Relaxed structures from a DFT study of XeF2 adsorbed on AlN(0001), with NH2 on three in four of the top Al atoms and NH3 on the rest

They can include metastable forms and reference structures, such as a clean host or a free molecule. Learned potentials proposed many of the starting structures, and made any amorphous part.

A slab (Al48F2H36N60Xe), relaxed in r2SCAN+rVV10 with the first 57 atoms held:
147
Lattice="10.7517 0 0 -5.3759 9.3113 0 0 0 33" pbc="T T F"
H 1.787 0.009 5
H -0.886 1.552 5
H 1.786 3.095 5
H 7.163 3.113 5
H 4.49 4.656 5
H 1.787 6.216 5
H 7.163 6.199 5
H -0.885 7.759 5
H 1.787 9.303 5
N 7.169 0.002 6.022
N 4.48 1.552 6.023
N 9.854 1.552 6.022
N 1.793 3.106 6.022
N 7.169 3.103 6.022
N -0.896 4.656 6.023
N 4.478 4.656 6.022
N -3.583 6.209 6.023
N 1.793 6.206 6.022
N -0.897 7.76 6.023
N 4.48 7.759 6.023
N -3.583 9.31 6.023
Al 3.621 0.063 6.587
Al 0.896 1.552 6.617
Al 6.199 1.552 6.587
Al 3.62 3.041 6.587
Al -1.755 3.167 6.587
Al 0.823 4.656 6.587
Al 6.272 4.656 6.617
Al -1.755 6.144 6.587
Al 3.62 6.271 6.587
Al 0.896 7.76 6.617
Al 6.199 7.759 6.587
Al 3.621 9.248 6.587
N 3.584 0 8.482
N 8.96 0 8.482
N 0.896 1.552 8.482
N 6.272 1.552 8.482
N -1.792 3.104 8.482
N 3.584 3.104 8.482
N 0.896 4.656 8.482
N 6.272 4.656 8.482
N -1.792 6.207 8.482
N 3.584 6.207 8.482
N -4.48 7.759 8.482
N 0.896 7.759 8.482
Al 1.792 0 9.07
Al 7.168 0 9.07
Al -0.896 1.552 9.07
Al 4.48 1.552 9.07
Al 1.792 3.104 9.07
Al 7.168 3.104 9.07
Al -0.896 4.656 9.07
Al 4.48 4.656 9.07
Al -3.584 6.207 9.07
Al 1.792 6.207 9.07
Al -0.896 7.759 9.07
Al 4.48 7.759 9.07
N -0.892 1.547 10.945
N -0.895 4.656 10.949
N 1.789 6.209 10.946
N 7.166 6.208 10.949
N -0.893 7.763 10.948
N 1.787 9.309 10.947
N 1.793 0.006 10.96
N 4.476 1.553 10.959
N 1.792 3.103 10.954
N 7.165 3.107 10.955
N 4.485 4.651 10.952
N 4.482 7.756 10.956
Al -1.785 3.099 11.548
Al 6.269 1.546 11.56
Al 0.892 1.559 11.578
Al 3.581 3.106 11.579
Al 0.898 4.659 11.567
Al 6.273 4.664 11.573
Al -1.789 6.213 11.563
Al 3.578 6.199 11.559
Al -4.475 7.76 11.563
Al 0.894 7.756 11.58
Al -1.787 9.308 11.576
Al 3.577 9.31 11.559
N 6.269 1.555 13.448
N -1.786 3.092 13.425
N 0.889 4.66 13.448
N -1.786 6.208 13.432
N 3.583 6.192 13.432
N 0.895 7.759 13.446
N 3.575 9.298 13.436
N 3.587 0.003 13.47
N 0.886 1.562 13.457
N 3.58 3.107 13.47
N 6.286 4.663 13.458
N -4.474 7.765 13.455
Al 1.794 0.005 14.029
Al 4.473 1.554 14.044
Al 7.182 3.107 13.963
Al -0.901 4.658 14.003
Al 4.473 7.743 13.981
Al 9.845 1.531 14.078
Al 1.776 3.12 14.077
Al 4.487 4.66 14.082
Al -3.562 6.219 14.086
Al 1.79 6.214 14.092
Al -0.892 7.75 14.115
Al 1.794 9.297 14.072
F -1.009 4.613 15.709
N 7.094 0.103 15.932
N 1.73 0.253 15.918
N 9.855 1.36 15.909
N 2.013 3.072 15.912
N 7.281 3.087 15.923
N 4.667 4.606 15.933
N 1.921 6.291 15.937
N 7.084 6.298 15.938
N -0.84 7.697 15.928
N 4.447 7.687 15.913
H 1.932 1.285 15.958
N 4.649 1.604 15.965
H 5.58 1.228 16.187
H 7.239 2.093 16.212
H 4.658 2.6 16.23
H 2.918 3.421 16.197
H 8.173 3.479 16.231
H 5.456 5.205 16.195
H 3.561 7.189 16.181
H 0.936 8.821 16.234
H 0.767 0.245 16.262
H -0.937 6.765 16.314
H 1.152 6.821 16.341
H -3.244 7.16 16.271
H 5.268 7.177 16.267
H 4.458 8.654 16.261
H 8.974 1.322 16.398
H -0.3 2.021 16.429
H 6.503 3.587 16.359
H 1.896 5.382 16.383
H -3.109 5.599 16.419
H 3.895 4.981 16.473
H 2.496 9.063 16.471
H -1.198 8.346 16.63
H 4.04 1.08 16.687
H -2.988 9.243 16.681
N 1.094 3.132 17.014
H 0.708 4.066 17.133
F 3.463 0.216 17.75
H 1.578 2.858 17.862
Xe -1.315 5.604 19.162

A slab (Al48H36N60), relaxed in r2SCAN+rVV10 with the first 57 atoms held:
144
Lattice="10.7517 0 0 -5.3759 9.3113 0 0 0 29" pbc="T T F"
H 1.787 0.009 5
H -0.886 1.552 5
H 1.786 3.095 5
H 7.163 3.113 5
H 4.49 4.656 5
H 1.787 6.216 5
H 7.163 6.199 5
H -0.885 7.759 5
H 1.787 9.303 5
N 7.169 0.002 6.022
N 4.48 1.552 6.023
N 9.854 1.552 6.022
N 1.793 3.106 6.022
N 7.169 3.103 6.022
N -0.896 4.656 6.023
N 4.478 4.656 6.022
N -3.583 6.209 6.023
N 1.793 6.206 6.022
N -0.897 7.76 6.023
N 4.48 7.759 6.023
N -3.583 9.31 6.023
Al 3.621 0.063 6.587
Al 0.896 1.552 6.617
Al 6.199 1.552 6.587
Al 3.62 3.041 6.587
Al -1.755 3.167 6.587
Al 0.823 4.656 6.587
Al 6.272 4.656 6.617
Al -1.755 6.144 6.587
Al 3.62 6.271 6.587
Al 0.896 7.76 6.617
Al 6.199 7.759 6.587
Al 3.621 9.248 6.587
N 3.584 0 8.482
N 8.96 0 8.482
N 0.896 1.552 8.482
N 6.272 1.552 8.482
N -1.792 3.104 8.482
N 3.584 3.104 8.482
N 0.896 4.656 8.482
N 6.272 4.656 8.482
N -1.792 6.207 8.482
N 3.584 6.207 8.482
N -4.48 7.759 8.482
N 0.896 7.759 8.482
Al 1.792 0 9.07
Al 7.168 0 9.07
Al -0.896 1.552 9.07
Al 4.48 1.552 9.07
Al 1.792 3.104 9.07
Al 7.168 3.104 9.07
Al -0.896 4.656 9.07
Al 4.48 4.656 9.07
Al -3.584 6.207 9.07
Al 1.792 6.207 9.07
Al -0.896 7.759 9.07
Al 4.48 7.759 9.07
N -0.891 1.551 10.945
N -0.896 4.656 10.947
N 1.791 0.002 10.963
N 4.479 1.554 10.962
N 1.788 3.103 10.953
N 7.169 3.111 10.957
N 4.482 4.654 10.955
N -3.582 6.205 10.955
N 1.784 6.211 10.954
N -0.891 7.757 10.954
N 4.48 7.755 10.962
N 1.789 9.306 10.954
Al 6.28 1.551 11.543
Al 8.959 0.006 11.556
Al 0.89 1.561 11.564
Al -1.775 3.109 11.566
Al 3.574 3.111 11.565
Al 0.884 4.658 11.582
Al 6.272 4.664 11.565
Al -1.782 6.198 11.587
Al 3.571 6.198 11.562
Al -4.476 7.751 11.557
Al 0.892 7.755 11.583
Al -1.785 9.302 11.554
N 0.891 1.556 13.449
N 6.279 1.555 13.437
N 8.966 3.082 13.439
N 3.575 6.194 13.447
N 3.584 9.307 13.437
N 3.588 0.006 13.45
N 3.582 3.106 13.458
N 0.897 4.653 13.456
N 6.277 4.662 13.455
N -1.788 6.214 13.46
N 0.89 7.764 13.473
N 6.27 7.76 13.46
Al 7.19 3.111 13.941
Al 1.786 0.008 13.968
Al 4.484 1.557 13.966
Al 4.465 7.747 13.975
Al 1.801 9.304 14.05
Al -0.892 1.549 14.081
Al 1.771 3.115 14.07
Al 4.482 4.657 14.069
Al -3.561 6.21 14.078
Al 1.775 6.196 14.084
Al -0.902 7.745 14.093
Al -0.89 4.647 14.266
N 1.925 0.136 15.904
N 7.142 0.077 15.928
N 9.95 1.324 15.934
N 4.722 1.599 15.916
N 2.088 2.945 15.912
N 7.298 3.137 15.912
N 4.657 4.581 15.935
N 7.081 6.228 15.948
N 4.427 7.724 15.918
H 2.091 1.173 16.046
N 1.864 6.281 15.952
N -1.068 7.853 15.958
H 5.614 1.093 16.132
H 2.951 3.426 16.134
H 8.227 3.59 16.101
H 4.789 2.603 16.172
H 5.463 5.175 16.176
H 3.526 7.291 16.206
H 4.48 8.719 16.222
H -2.613 8.877 16.177
H 8.048 0.328 16.309
H 7.268 2.204 16.328
H 6.563 3.698 16.345
H -2.95 5.601 16.316
H 0.944 6.525 16.313
H 5.202 7.175 16.3
H 1.61 8.465 16.323
H -0.016 1.815 16.375
H 2.01 5.361 16.353
H -1.16 6.921 16.361
H -3.392 7.113 16.352
H 3.99 1.198 16.488
H 9.193 1.73 16.47
H 3.907 4.975 16.494
H -0.339 8.319 16.485
H -4.264 9.219 16.465
H 0.508 3.922 16.772
N 1.145 3.144 17.001
H 1.658 3.372 17.847
